Relaxed structures: AuSn4 with Sb on 2 of 16 Sn sites

The cell and atoms relaxed within their starting symmetry. The learned potential PET-MAD chose the sites of any additives.

The crystal (Au4Sb2Sn14), relaxed in r2SCAN:
{"group": "P-1", "cell": {"a": 7.118, "b": 8.921, "c": 8.981, "alpha": 77.37, "beta": 75.63, "gamma": 74.19}, "sites": [["Au", "2i", 0.1821, 0.266, 0.0238], ["Au", "2i", 0.3216, 0.2405, 0.4719], ["Sb", "2i", 0.2625, 0.5619, 0.3424], ["Sn", "2i", 0.0198, 0.7197, 0.6524], ["Sn", "2i", 0.1771, 0.0957, 0.7887], ["Sn", "2i", 0.2037, 0.5794, 0.0227], ["Sn", "2i", 0.2362, 0.9439, 0.1547], ["Sn", "2i", 0.3006, 0.9252, 0.4746], ["Sn", "2i", 0.323, 0.4111, 0.7113], ["Sn", "2i", 0.4765, 0.7905, 0.8523]]}
